Relaxed structures from a DFT study of interstitial H near the interface of HfO2/SiO2 on Si0.75Ge0.25(001) strained to Si

They can include metastable forms and reference structures, such as a clean host or a free molecule. Learned potentials proposed many of the starting structures, and made any amorphous part.

A periodic cell (Ge22H5Hf33O130Si100, net moment 1 μB), relaxed in r2SCAN:
290
Lattice="10.8885 0 0 0 10.8885 0 1.0626 -0.3853 38.1647" pbc="T T T"
O 2.871 2.715 0.059
O 8.345 8.126 0.116
Si 4.064 3.825 0.209
Si 9.516 9.258 0.185
Si 1.602 1.729 0.323
Si 2.021 7.038 0.289
Si 4.086 9.377 0.273
Si 7.232 6.977 0.393
Si 7.527 1.794 0.481
Si 9.16 3.57 0.485
Ge 2.836 0.038 1.538
Si 0.267 8.121 1.498
Si 8.573 0.05 1.605
Si 5.697 2.757 1.607
Si 3.092 5.466 1.61
Ge 5.615 8.177 1.616
Ge 8.317 5.385 1.736
Ge 0.087 2.754 1.765
Si 4.304 1.358 2.933
Ge 7.082 9.609 2.923
Ge 1.579 4.204 3.002
Si 9.83 6.779 2.962
Si 1.535 9.511 2.97
Si 6.931 4.077 3.134
Si 4.364 6.762 3.062
Si 9.79 1.289 3.176
Si 5.687 0.034 4.313
Si 2.919 8.122 4.301
Ge 8.424 8.155 4.342
Ge 2.953 2.727 4.364
Si 8.356 2.705 4.431
Si 0.215 5.501 4.441
Si 5.668 5.464 4.509
Si 0.276 10.835 4.477
Si 4.523 9.303 5.523
Si 1.537 1.427 5.808
Si 6.979 1.363 5.762
Si 4.266 4.11 5.787
Si 9.726 4.107 5.789
Si 7.074 6.811 5.817
Si 1.578 6.852 5.762
Si 9.744 9.524 5.777
H 3.632 10.247 6.502
Ge 8.361 0.008 7.146
Ge 5.611 2.723 7.149
Si 11.072 2.761 7.177
Ge 2.908 5.48 7.169
Si 8.419 5.474 7.178
Si 5.709 8.147 7.168
Ge 11.074 8.158 7.17
Si 2.704 0.321 7.456
Si 9.724 1.385 8.545
Si 4.306 6.832 8.548
Si 1.533 4.122 8.565
Ge 6.989 4.136 8.551
Si 9.719 6.819 8.608
Ge 1.492 9.571 8.626
Si 6.997 9.553 8.565
Si 4.296 1.466 8.676
Si 5.679 0.042 9.95
Si 10.984 0.022 9.974
Ge 8.343 2.716 9.964
Si 2.933 2.856 9.966
Si 5.618 5.487 9.96
Si 11.087 5.471 9.963
Ge 2.96 8.191 9.97
Si 8.348 8.204 9.954
Si 1.539 1.417 11.157
Si 9.692 4.13 11.298
Si 1.548 6.829 11.346
Si 6.974 6.848 11.302
Si 4.362 9.58 11.308
Si 6.984 1.362 11.417
Si 4.294 4.165 11.408
Si 9.65 9.562 11.4
Ge 2.944 0.123 12.529
Ge 11.042 2.679 12.571
Ge 8.322 5.49 12.707
Si 2.958 5.573 12.744
Si 11.077 8.2 12.702
Si 8.301 -0.004 12.839
Si 5.643 2.753 12.784
Ge 5.671 8.208 12.77
Ge 1.546 4.094 13.912
Si 1.629 9.613 13.897
Si 4.271 1.348 14.097
Si 9.751 1.337 14.089
Si 9.727 6.864 14.098
Si 6.972 4.119 14.179
Si 4.222 6.939 14.218
Ge 7.006 9.543 14.387
Si 0.528 0.191 15.322
Si 2.623 2.517 15.251
Si 8.696 2.985 15.343
Si 10.901 5.23 15.26
Si 3.239 8.789 15.381
Si 5.028 10.44 15.435
Si 5.824 5.771 15.468
Si 8.235 7.846 15.647
O 1.551 1.391 15.766
O 9.801 4.117 15.828
O 7.049 6.759 15.911
H 0.781 5.844 16.363
O 3.06 3.313 16.596
O 8.155 2.204 16.675
O 11.168 10.255 16.726
H 5.265 -0.011 16.842
O 2.448 8.65 16.845
O 5.101 5.411 16.886
O 8.885 8.081 17.142
Si 1.252 9.368 17.699
Si 2.583 3.385 18.139
O 6.456 3.55 18.073
Si 7.843 2.719 18.177
O 1.055 3.973 18.243
O 10.019 5.909 18.177
Si 5.299 4.657 18.292
Si 9.769 7.498 18.379
O 11.198 8.256 18.403
O 9.212 3.466 18.67
O 2.679 1.906 18.759
O 3.811 4.229 18.814
Si 10.49 4.487 18.82
O 1.947 10.268 18.85
O 7.44 1.495 19.129
O 5.938 5.585 19.459
Si 2.058 0.759 19.695
O 8.983 7.733 19.807
O 11.446 1.283 20.059
O 6.661 10.063 20.144
Si 7.525 0.539 20.415
O 10.722 4.731 20.391
O 9.121 0.25 20.6
O 2.921 0.563 21.042
Si 6.382 5.185 20.968
Si 10.38 1.027 21.22
O 7.825 4.525 21.235
Si 9.186 7.985 21.399
Hf 5.994 8.792 21.474
O 5.279 4.149 21.593
O 6.381 6.655 21.678
O 7.069 1.203 21.808
O 3.244 5.746 21.822
O 10.36 8.945 21.75
Hf 9.708 4.455 21.995
O 4.143 8.218 22.045
O 10.019 2.409 22.067
O 9.314 6.573 22.25
O 7.848 8.568 22.228
O 2.847 3.129 22.326
Si 3.883 4.354 22.349
O 1.543 7.686 22.309
O 11.034 0.27 22.498
Si 3.006 7.172 22.529
O 5.383 10.268 22.736
Hf 3.144 1.02 22.951
O 11.287 4.803 23.306
Hf 0.687 9.223 23.286
Hf 7.574 6.626 23.501
O 2.578 9.942 23.451
Hf 6.573 0.836 23.696
O 4.899 1.947 23.745
O 1.584 1.799 23.893
O 3.834 4.588 24.007
O 6.464 4.994 23.977
Hf 10.428 1.525 24.121
O 8.854 4.851 24.113
O 8.402 1.967 24.168
O 3.339 7.193 24.205
O 5.872 7.602 24.207
Hf 1.841 3.814 24.331
Hf 4.432 9.18 24.285
O 11.457 7.813 24.819
Hf 10.425 6.018 24.893
O 10.63 10.585 24.892
O 8.727 7.44 24.951
O 6.217 10.131 25.048
Hf 5.034 5.907 25.142
O 3.713 0.321 25.215
Hf 7.497 3.592 25.171
O 10.994 3.06 25.416
O 1.375 5.465 25.626
O 6.576 1.654 25.707
Hf 4.538 2.182 25.882
O 2.712 2.994 26.055
O 5.582 3.995 26.087
Hf 2.152 7.301 26.166
O 3.712 8.756 26.188
O 6.698 6.25 26.479
O 3.755 6.006 26.665
O 8.598 9.751 26.682
O 9.786 5.975 26.768
Hf 6.813 -0.265 26.914
Hf 8.293 7.568 26.944
Hf 10.517 10.401 26.946
O 1.451 0.757 27.003
O 1.275 9.101 27.025
O 7.992 3.737 27.063
Hf 3.015 10.456 27.062
O 9.92 1.434 27.185
Hf 0.935 2.696 27.312
O 4.688 0.868 27.51
O 6.49 8.793 27.711
Hf 6.506 4.894 28.049
O 1.942 6.885 28.227
O 9.968 7.925 28.179
O 7.264 1.11 28.347
O 10.386 3.892 28.357
Hf 8.873 2.474 28.532
O 2.238 3.771 28.472
O 4.901 3.644 28.608
Hf 3.374 5.452 28.647
O 8.018 6.151 28.707
Hf 9.95 5.832 28.907
O 5.22 6.365 29.003
O 2.766 9.7 29.022
O 10.616 10.314 29.028
Hf 0.83 8.49 29.131
Hf 5.596 1.857 29.358
O 0.922 1.845 29.5
Hf 5.764 8.305 29.543
O 7.296 3.447 29.558
O 5.408 10.459 29.813
O 3.727 1.482 30.049
O 11.067 6.912 30.267
O 9.275 1.858 30.427
Hf 2.356 2.946 30.35
O 2.903 5.089 30.534
O 7.382 8.183 30.52
Hf 10.898 0.468 30.738
Hf 3.605 10.338 30.674
O 9.535 4.643 30.888
O 4.399 8.444 31.04
O 0.916 9.337 31.039
O 5.85 2.476 31.39
Hf 7.927 3.217 31.548
O 1.944 0.83 31.753
O 1.052 3.661 31.803
Si 10.574 4.477 32.105
Si 7.709 8.38 32.089
O 3.5 3.354 32.219
O 7.072 4.903 32.223
Hf 11.162 7.841 32.289
O 9.88 0.069 32.428
O 2.39 7.185 32.411
O 9.169 7.817 32.355
O 7.46 9.927 32.464
Hf 2.51 5.157 32.609
Si 4.829 2.572 32.663
O 7.803 1.679 32.783
O 11.232 5.785 32.774
O 6.497 7.566 32.903
O 3.208 9.81 32.851
O 4.257 1.089 33.033
Si 8.407 0.22 33.073
Si 2.743 0.447 33.141
O 4.722 5.917 33.089
Hf 4.051 7.924 33.11
O 9.752 3.557 33.202
Si 6.372 5.913 33.237
O 5.438 3.291 33.994
O 11.202 8.697 34.077
O 1.919 0.751 34.46
O 2.442 5.157 34.571
O 8.267 0.036 34.697
O 7.184 5.815 34.65
Si 9.974 3.407 34.865
O 3.414 7.575 34.967
O 11.501 2.857 35.202
O 8.78 2.483 35.406
O 9.639 4.889 35.402
O 9.261 7.447 35.383
O 3.483 2.512 35.472
Si 5.111 2.762 35.519
Si 10.763 8.109 35.505
O 6.188 1.527 35.65
Si 1.95 1.934 35.578
Si 8.492 6.037 35.602
Si 2.438 6.411 35.59
Si 7.802 1.211 35.704
O 11.817 6.937 35.863
O 5.454 3.755 36.769
O 10.839 9.185 36.751
O 1.852 1.248 37.043
O 2.846 5.841 37.06
O 7.887 5.961 37.108
O 8.124 0.753 37.21
H 5.79 9.575 37.23
H 10.723 3.627 37.334
O 4.042 7.885 37.966

A periodic cell (Ge22H5Hf33O130Si100, charge +1), relaxed in r2SCAN:
290
Lattice="10.8885 0 0 0 10.8885 0 1.0626 -0.3853 38.1647" pbc="T T T"
O 2.864 2.778 0.097
O 8.307 8.179 0.143
Si 4.055 3.896 0.194
Si 9.504 9.284 0.17
Si 1.602 1.773 0.315
Si 2.002 7.066 0.279
Si 4.075 9.405 0.259
Si 7.216 7.005 0.386
Si 7.526 1.829 0.456
Si 9.164 3.605 0.469
Ge 2.83 0.067 1.524
Si 0.249 8.146 1.491
Si 8.582 0.091 1.585
Si 5.706 2.833 1.566
Si 3.078 5.524 1.632
Ge 5.588 8.201 1.619
Ge 8.316 5.416 1.722
Ge 0.081 2.781 1.757
Si 4.277 1.457 2.867
Ge 7.1 9.621 2.886
Ge 1.566 4.231 2.997
Si 9.811 6.809 2.963
Si 1.515 9.541 2.962
Si 6.929 4.121 3.125
Si 4.348 6.818 3.107
Si 9.787 1.319 3.168
Si 5.858 0.301 4.138
Si 2.854 8.152 4.349
Ge 2.935 2.755 4.365
Si 8.372 2.752 4.415
Si 0.19 5.507 4.432
Ge 8.406 8.179 4.356
Si 0.257 -0.035 4.469
Si 5.651 5.481 4.515
H 4.999 10.152 5.004
Si 1.584 1.375 5.8
Si 7.03 1.433 5.796
Si 4.259 4.118 5.791
Si 9.74 4.112 5.795
Si 1.536 6.831 5.782
Si 7.036 6.837 5.823
Si 9.746 9.53 5.78
Si 4.055 9.327 6.001
Ge 8.359 -0.005 7.153
Si 2.909 0.069 7.233
Si 0.205 2.732 7.17
Ge 5.597 2.733 7.163
Ge 2.896 5.471 7.18
Si 8.401 5.481 7.182
Si 5.663 8.134 7.245
Ge 11.052 8.148 7.187
Si 9.731 1.371 8.545
Si 4.297 1.374 8.614
Si 1.533 4.098 8.569
Ge 6.995 4.124 8.561
Si 4.292 6.78 8.605
Si 9.711 6.799 8.62
Si 6.999 9.544 8.588
Ge 1.534 9.551 8.592
Si 11.012 0.003 9.949
Si 2.939 2.79 9.924
Si 5.682 0.027 9.964
Ge 8.351 2.7 9.968
Si 5.626 5.446 9.99
Si 11.084 5.444 9.967
Ge 2.95 8.168 9.992
Si 8.349 8.181 9.966
Si 1.544 1.392 11.158
Si 9.692 4.111 11.307
Si 6.975 6.826 11.317
Si 4.364 9.558 11.316
Si 6.995 1.343 11.421
Si 4.297 4.097 11.394
Si 1.545 6.797 11.354
Si 9.676 9.538 11.385
Ge 2.948 0.102 12.535
Ge 11.045 2.655 12.568
Si 2.963 5.526 12.729
Ge 8.324 5.469 12.72
Si 11.082 8.173 12.707
Si 8.32 -0.029 12.827
Si 5.651 2.72 12.794
Ge 5.671 8.186 12.777
Ge 1.55 4.065 13.909
Si 1.633 9.588 13.896
Si 4.276 1.32 14.107
Si 9.758 1.312 14.088
Si 9.733 6.841 14.105
Si 6.973 4.095 14.188
Si 4.222 6.904 14.208
Ge 7.02 9.518 14.38
Si 0.531 0.165 15.323
Si 2.628 2.495 15.257
Si 8.7 2.958 15.347
Si 10.91 5.205 15.262
Si 3.241 8.758 15.378
Si 5.038 10.407 15.434
Si 5.822 5.749 15.473
Si 8.241 7.825 15.652
O 1.556 1.365 15.754
O 9.806 4.092 15.813
O 7.049 6.743 15.895
H 0.799 5.816 16.359
O 3.054 3.303 16.592
O 8.164 2.175 16.674
O 11.171 10.227 16.719
H 5.278 -0.047 16.839
O 2.451 8.628 16.837
O 5.091 5.408 16.885
O 8.888 8.066 17.139
Si 1.257 9.347 17.703
O 6.463 3.548 18.03
Si 2.58 3.37 18.142
Si 7.842 2.707 18.175
O 1.054 3.962 18.238
O 10.018 5.893 18.159
Si 5.301 4.644 18.291
Si 9.772 7.479 18.382
O 11.203 8.233 18.396
O 2.674 1.886 18.745
O 9.213 3.454 18.658
O 3.815 4.208 18.808
Si 10.489 4.476 18.821
O 1.952 10.254 18.842
O 7.419 1.496 19.129
O 5.945 5.567 19.452
Si 2.056 0.745 19.695
O 8.984 7.718 19.802
O 11.443 1.266 20.049
O 6.654 10.059 20.139
Si 7.516 0.534 20.415
O 10.718 4.729 20.387
O 9.115 0.251 20.584
O 2.92 0.555 21.038
Si 6.381 5.179 20.969
Si 10.375 1.022 21.213
O 7.825 4.518 21.23
Si 9.185 7.98 21.396
Hf 5.988 8.791 21.477
O 5.277 4.145 21.591
O 6.379 6.652 21.67
O 10.361 8.942 21.734
O 7.066 1.198 21.807
O 3.243 5.742 21.819
Hf 9.705 4.451 21.997
O 4.138 8.216 22.036
O 10.017 2.406 22.056
O 9.312 6.57 22.246
O 7.848 8.565 22.221
O 2.846 3.125 22.321
Si 3.881 4.35 22.348
O 1.539 7.682 22.305
O 11.025 0.267 22.493
Si 3.003 7.169 22.525
O 5.376 10.269 22.735
Hf 3.142 1.019 22.951
O 11.284 4.803 23.302
Hf 0.683 9.219 23.279
O 2.573 9.94 23.447
Hf 7.571 6.627 23.498
Hf 6.569 0.836 23.696
O 4.895 1.948 23.743
O 1.579 1.799 23.888
O 3.831 4.585 24.006
O 6.46 4.996 23.975
Hf 10.424 1.525 24.115
O 8.85 4.85 24.108
O 8.398 1.969 24.163
O 3.335 7.192 24.201
O 5.868 7.604 24.197
Hf 1.836 3.814 24.327
Hf 4.426 9.18 24.284
O 11.453 7.814 24.814
Hf 10.421 6.019 24.89
O 8.723 7.441 24.947
O 10.626 10.587 24.89
O 6.209 10.132 25.049
Hf 5.028 5.909 25.139
O 3.705 0.324 25.21
Hf 7.493 3.593 25.168
O 10.989 3.061 25.412
O 1.37 5.465 25.623
O 6.572 1.657 25.705
Hf 4.532 2.188 25.876
O 2.706 2.997 26.054
O 5.578 3.999 26.087
Hf 2.145 7.303 26.162
O 3.705 8.758 26.185
O 6.691 6.257 26.477
O 3.749 6.009 26.664
O 8.593 9.755 26.678
O 9.78 5.978 26.764
Hf 6.809 -0.262 26.912
Hf 8.288 7.572 26.939
Hf 10.511 10.406 26.941
O 1.444 0.762 27.006
O 1.269 9.105 27.021
O 7.986 3.741 27.061
Hf 3.009 10.461 27.054
O 9.914 1.438 27.184
Hf 0.928 2.702 27.305
O 4.678 0.877 27.508
O 6.486 8.797 27.711
Hf 6.498 4.901 28.044
O 1.929 6.885 28.224
O 9.964 7.929 28.174
O 7.256 1.115 28.347
O 10.38 3.896 28.358
Hf 8.865 2.479 28.526
O 2.23 3.774 28.474
O 4.892 3.651 28.609
Hf 3.367 5.457 28.642
O 8.013 6.155 28.704
Hf 9.946 5.839 28.899
O 5.212 6.372 29.003
O 2.761 9.7 29.015
O 10.608 10.318 29.029
Hf 0.825 8.497 29.124
Hf 5.586 1.862 29.35
O 0.914 1.85 29.506
Hf 5.758 8.31 29.54
O 7.287 3.453 29.555
O 5.395 10.461 29.809
O 3.72 1.487 30.056
Hf 2.349 2.951 30.349
O 11.056 6.924 30.271
O 9.264 1.864 30.428
O 2.893 5.1 30.534
O 7.376 8.192 30.52
Hf 10.888 0.475 30.734
Hf 3.591 10.341 30.666
O 9.528 4.648 30.892
O 4.393 8.45 31.045
O 0.92 9.347 31.036
O 5.846 2.481 31.39
Hf 7.919 3.226 31.537
O 1.939 0.84 31.76
O 1.048 3.671 31.807
Si 10.57 4.487 32.105
Si 7.703 8.395 32.087
O 3.495 3.366 32.221
O 7.07 4.913 32.225
Hf 11.155 7.849 32.274
O 9.874 0.079 32.434
O 2.384 7.196 32.415
O 9.163 7.836 32.365
O 7.45 9.943 32.463
Hf 2.504 5.168 32.6
Si 4.825 2.585 32.658
O 7.801 1.7 32.795
O 11.226 5.797 32.776
O 6.492 7.579 32.906
O 3.21 9.823 32.859
Si 8.399 0.235 33.069
Si 2.743 0.461 33.143
O 4.254 1.109 33.057
O 4.717 5.928 33.091
Hf 4.048 7.937 33.101
O 9.752 3.573 33.212
Si 6.366 5.926 33.231
O 5.435 3.312 33.99
O 11.209 8.701 34.075
O 1.92 0.77 34.466
O 2.434 5.166 34.574
O 8.25 0.051 34.698
O 7.179 5.83 34.652
Si 9.971 3.425 34.863
O 3.414 7.588 34.974
O 11.497 2.878 35.218
O 8.786 2.497 35.424
O 9.63 4.901 35.422
O 9.261 7.46 35.398
O 3.48 2.539 35.491
Si 5.105 2.797 35.51
Si 10.767 8.116 35.496
Si 1.948 1.959 35.571
Si 8.485 6.053 35.596
Si 2.438 6.423 35.582
Si 7.796 1.232 35.695
O 6.185 1.569 35.676
O 11.819 6.952 35.888
O 10.833 9.2 36.747
O 5.433 3.808 36.76
O 1.856 1.277 37.047
O 2.849 5.854 37.064
O 7.873 5.991 37.109
O 8.117 0.765 37.208
H 5.793 9.592 37.222
H 10.75 3.678 37.335
O 4.018 7.922 37.973

A periodic cell (Ge22H5Hf33O130Si100, charge +1), relaxed in r2SCAN:
290
Lattice="10.8885 0 0 0 10.8885 0 1.0626 -0.3853 38.1647" pbc="T T T"
O 2.842 2.747 0.092
O 8.301 8.131 0.142
Si 4.041 3.852 0.205
Si 9.468 9.264 0.183
Si 1.584 1.739 0.31
Si 1.987 7.047 0.272
Si 4.061 9.382 0.262
Si 7.198 6.97 0.387
Si 7.496 1.8 0.465
Si 9.138 3.57 0.471
Ge 2.817 0.048 1.524
Si 0.232 8.127 1.482
Si 8.501 0.046 1.614
Si 5.676 2.775 1.596
Si 3.058 5.491 1.614
Ge 5.577 8.171 1.612
Ge 0.057 2.743 1.75
Ge 8.294 5.382 1.725
Si 4.288 1.369 2.912
Si 1.51 9.51 2.946
Ge 7.008 9.606 2.948
Ge 1.543 4.206 2.977
Si 9.799 6.784 2.95
Si 6.911 4.086 3.13
Si 4.329 6.781 3.08
Si 9.744 1.288 3.153
Si 5.605 0.042 4.349
Ge 2.937 2.74 4.328
Si 2.889 8.159 4.326
Ge 8.388 8.154 4.332
Si 8.339 2.708 4.421
Si 0.189 5.494 4.422
Si 0.229 10.824 4.436
Si 5.645 5.472 4.505
Si 6.978 1.347 5.743
Si 1.535 1.403 5.744
Si 1.553 6.836 5.744
Si 4.3 9.487 5.701
Si 4.237 4.117 5.772
Si 9.726 4.091 5.779
Si 7.033 6.832 5.82
Si 9.721 9.512 5.763
Si 2.726 10.699 6.941
Ge 8.359 0.003 7.139
Ge 5.639 2.751 7.1
Ge 11.02 8.103 7.148
Si 0.201 2.738 7.173
Ge 2.901 5.489 7.164
Si 8.399 5.47 7.169
Si 5.653 8.194 7.176
H 3.584 0.534 8.077
Si 9.731 1.374 8.533
Si 1.543 4.117 8.553
Ge 7.002 4.129 8.563
Si 4.315 6.819 8.551
Si 9.7 6.782 8.616
Ge 1.493 9.494 8.566
Si 7.012 9.543 8.565
Si 4.517 1.604 8.809
Si 11.03 0.013 9.921
Si 5.762 0.027 10.014
Ge 8.37 2.709 9.966
Si 2.933 2.865 9.98
Si 5.633 5.483 9.964
Si 11.097 5.453 9.964
Ge 2.972 8.177 9.966
Si 8.359 8.19 9.957
Si 1.562 1.39 11.152
Si 9.708 4.123 11.306
Si 1.565 6.814 11.344
Si 6.989 6.839 11.311
Si 4.367 9.577 11.311
Si 4.325 4.159 11.418
Si 9.698 9.549 11.372
Si 7.048 1.366 11.458
Ge 2.964 0.117 12.542
Ge 11.06 2.661 12.562
Ge 8.336 5.481 12.719
Si 2.974 5.562 12.748
Si 11.1 8.186 12.699
Si 8.36 -0.023 12.844
Si 5.672 2.745 12.798
Ge 5.683 8.2 12.769
Ge 1.564 4.075 13.904
Si 1.649 9.599 13.898
Si 4.297 1.342 14.105
Si 9.785 1.326 14.099
Si 9.749 6.855 14.1
Si 6.991 4.112 14.197
Si 4.24 6.931 14.219
Ge 7.035 9.528 14.378
Si 0.554 0.177 15.331
Si 2.647 2.512 15.258
Si 10.925 5.217 15.259
Si 8.716 2.97 15.354
Si 3.26 8.782 15.386
Si 5.059 10.429 15.434
Si 5.837 5.766 15.48
Si 8.259 7.837 15.652
O 1.587 1.371 15.756
O 9.822 4.107 15.815
O 7.068 6.754 15.899
H 0.818 5.828 16.353
O 3.065 3.321 16.593
O 8.18 2.184 16.677
O 11.189 10.24 16.724
H 5.307 -0.02 16.836
O 2.47 8.647 16.842
O 5.1 5.426 16.887
O 8.909 8.081 17.136
Si 1.273 9.36 17.71
O 6.474 3.562 18.018
Si 2.591 3.383 18.145
Si 7.851 2.719 18.177
O 1.065 3.975 18.239
O 10.033 5.904 18.156
Si 5.313 4.656 18.291
Si 9.787 7.491 18.384
O 11.22 8.242 18.396
O 2.684 1.897 18.744
O 9.223 3.467 18.657
O 3.828 4.22 18.808
Si 10.5 4.488 18.824
O 1.964 10.267 18.849
O 7.42 1.513 19.134
O 5.958 5.575 19.453
Si 2.068 0.76 19.7
O 8.994 7.729 19.799
O 0.566 1.281 20.051
O 6.661 10.07 20.138
Si 7.524 0.545 20.416
O 10.725 4.741 20.388
O 9.124 0.265 20.575
O 2.933 0.569 21.04
Si 6.388 5.188 20.973
Si 10.382 1.033 21.213
O 7.831 4.525 21.231
Si 9.191 7.989 21.396
Hf 5.993 8.802 21.478
O 5.281 4.155 21.59
O 6.386 6.662 21.669
O 10.367 8.951 21.732
O 7.077 1.203 21.811
O 3.247 5.75 21.816
Hf 9.711 4.46 22
O 4.143 8.223 22.031
O 10.023 2.416 22.055
O 9.316 6.579 22.244
O 7.854 8.576 22.22
O 2.851 3.133 22.322
Si 3.885 4.359 22.348
O 1.544 7.691 22.302
O 11.029 0.275 22.492
Si 3.008 7.178 22.523
O 5.38 10.278 22.736
Hf 3.149 1.028 22.957
O 11.29 4.811 23.303
Hf 0.688 9.226 23.279
O 2.577 9.947 23.445
Hf 7.576 6.637 23.499
Hf 6.574 0.843 23.7
O 4.901 1.957 23.746
O 1.583 1.806 23.888
O 3.834 4.596 24.005
O 6.466 5.005 23.973
Hf 10.428 1.531 24.116
O 8.855 4.857 24.105
O 8.402 1.977 24.163
O 3.34 7.202 24.199
O 5.873 7.613 24.196
Hf 1.841 3.821 24.329
Hf 4.429 9.188 24.285
O 11.457 7.819 24.813
Hf 10.425 6.025 24.892
O 8.728 7.447 24.948
O 10.629 10.591 24.887
O 6.213 10.139 25.049
Hf 5.032 5.917 25.137
O 3.709 0.331 25.21
Hf 7.497 3.6 25.168
O 10.992 3.067 25.411
O 1.374 5.471 25.625
O 6.576 1.662 25.708
Hf 4.537 2.193 25.882
O 2.71 3.001 26.053
O 5.581 4.005 26.082
Hf 2.149 7.308 26.163
O 3.708 8.764 26.186
O 6.694 6.26 26.475
O 3.753 6.015 26.662
O 8.595 9.758 26.679
O 9.782 5.981 26.765
Hf 6.811 -0.26 26.915
Hf 8.29 7.576 26.942
Hf 10.513 10.409 26.94
O 1.446 0.765 27.002
O 1.27 9.108 27.021
O 7.988 3.745 27.061
Hf 3.01 10.465 27.057
O 9.915 1.442 27.182
Hf 0.928 2.704 27.306
O 4.683 0.875 27.508
O 6.489 8.797 27.711
Hf 6.5 4.902 28.043
O 1.933 6.889 28.224
O 9.963 7.929 28.178
O 7.258 1.116 28.348
O 10.38 3.898 28.358
Hf 8.867 2.481 28.528
O 2.231 3.775 28.471
O 4.894 3.648 28.599
Hf 3.367 5.457 28.641
O 8.012 6.156 28.703
Hf 9.944 5.839 28.902
O 5.213 6.37 29.001
O 2.759 9.705 29.017
O 10.609 10.32 29.025
Hf 0.823 8.497 29.127
Hf 5.587 1.864 29.351
O 0.912 1.851 29.501
Hf 5.756 8.308 29.539
O 7.286 3.452 29.555
O 5.397 10.461 29.808
O 3.72 1.489 30.052
Hf 2.346 2.95 30.347
O 11.057 6.922 30.27
O 9.264 1.864 30.427
O 2.895 5.097 30.531
O 7.372 8.184 30.52
Hf 10.887 0.474 30.733
Hf 3.596 10.343 30.667
O 9.521 4.648 30.89
O 4.391 8.449 31.042
O 0.909 9.345 31.038
O 5.841 2.483 31.39
Hf 7.916 3.223 31.54
O 1.936 0.839 31.753
O 1.043 3.672 31.801
Si 10.563 4.486 32.103
Si 7.696 8.388 32.088
O 3.488 3.362 32.221
O 7.061 4.909 32.224
Hf 11.147 7.849 32.281
O 9.868 0.073 32.428
O 2.376 7.196 32.411
O 9.155 7.828 32.364
O 7.444 9.936 32.46
Hf 2.498 5.167 32.598
Si 4.818 2.583 32.659
O 7.794 1.691 32.789
O 11.218 5.795 32.775
O 6.484 7.573 32.906
O 3.203 9.82 32.854
O 4.248 1.104 33.048
Si 8.394 0.227 33.066
Si 2.737 0.457 33.138
O 4.707 5.923 33.088
Hf 4.04 7.933 33.101
O 9.745 3.565 33.206
Si 6.357 5.92 33.231
O 5.425 3.305 33.995
O 11.189 8.698 34.083
O 1.91 0.762 34.458
O 2.417 5.164 34.568
O 8.25 0.04 34.694
O 7.166 5.819 34.651
Si 9.961 3.414 34.86
O 3.401 7.582 34.97
O 11.487 2.866 35.214
O 8.773 2.487 35.417
O 9.622 4.891 35.413
O 9.245 7.448 35.401
O 3.47 2.526 35.489
Si 5.097 2.777 35.512
Si 10.746 8.113 35.505
Si 1.937 1.946 35.569
Si 8.473 6.037 35.596
Si 2.422 6.419 35.579
Si 7.787 1.219 35.691
O 6.174 1.545 35.659
O 11.808 6.954 35.89
O 5.433 3.769 36.773
O 10.799 9.192 36.761
O 1.84 1.254 37.039
O 2.834 5.839 37.055
O 7.861 5.958 37.106
O 8.101 0.753 37.204
H 5.779 9.572 37.225
H 10.713 3.639 37.331
O 4.004 7.902 37.968
